Relaxed crystal structures

NaNbO3 (Pna21), relaxed in r2SCANh:
{"group": "Pna2_1", "cell": {"a": 5.499, "b": 5.427, "c": 7.87}, "sites": [["Na", "4a", 0.0248, 0.0063, 0], ["Nb", "4a", 0.0089, 0.4973, 0.2491], ["O", "4a", 0.0147, 0.4283, 0.4801], ["O", "4a", 0.2034, 0.791, 0.2653], ["O", "4a", 0.2246, 0.7832, 0.6927]]}

RbSr2Nb3O10 (P4/mbm), relaxed in r2SCAN:
{"group": "P4/mbm", "cell": {"a": 5.498, "c": 15.442}, "sites": [["Rb", "2c", 0, 0.5, 0.5], ["Sr", "4f", 0, 0.5, 0.1457], ["Nb", "2a", 0, 0, 0], ["Nb", "4e", 0, 0, 0.2886], ["O", "4e", 0, 0, 0.1262], ["O", "4e", 0, 0, 0.4027], ["O", "4g", 0.1883, 0.6883, 0], ["O", "8k", 0.2526, 0.7526, 0.2599]]}
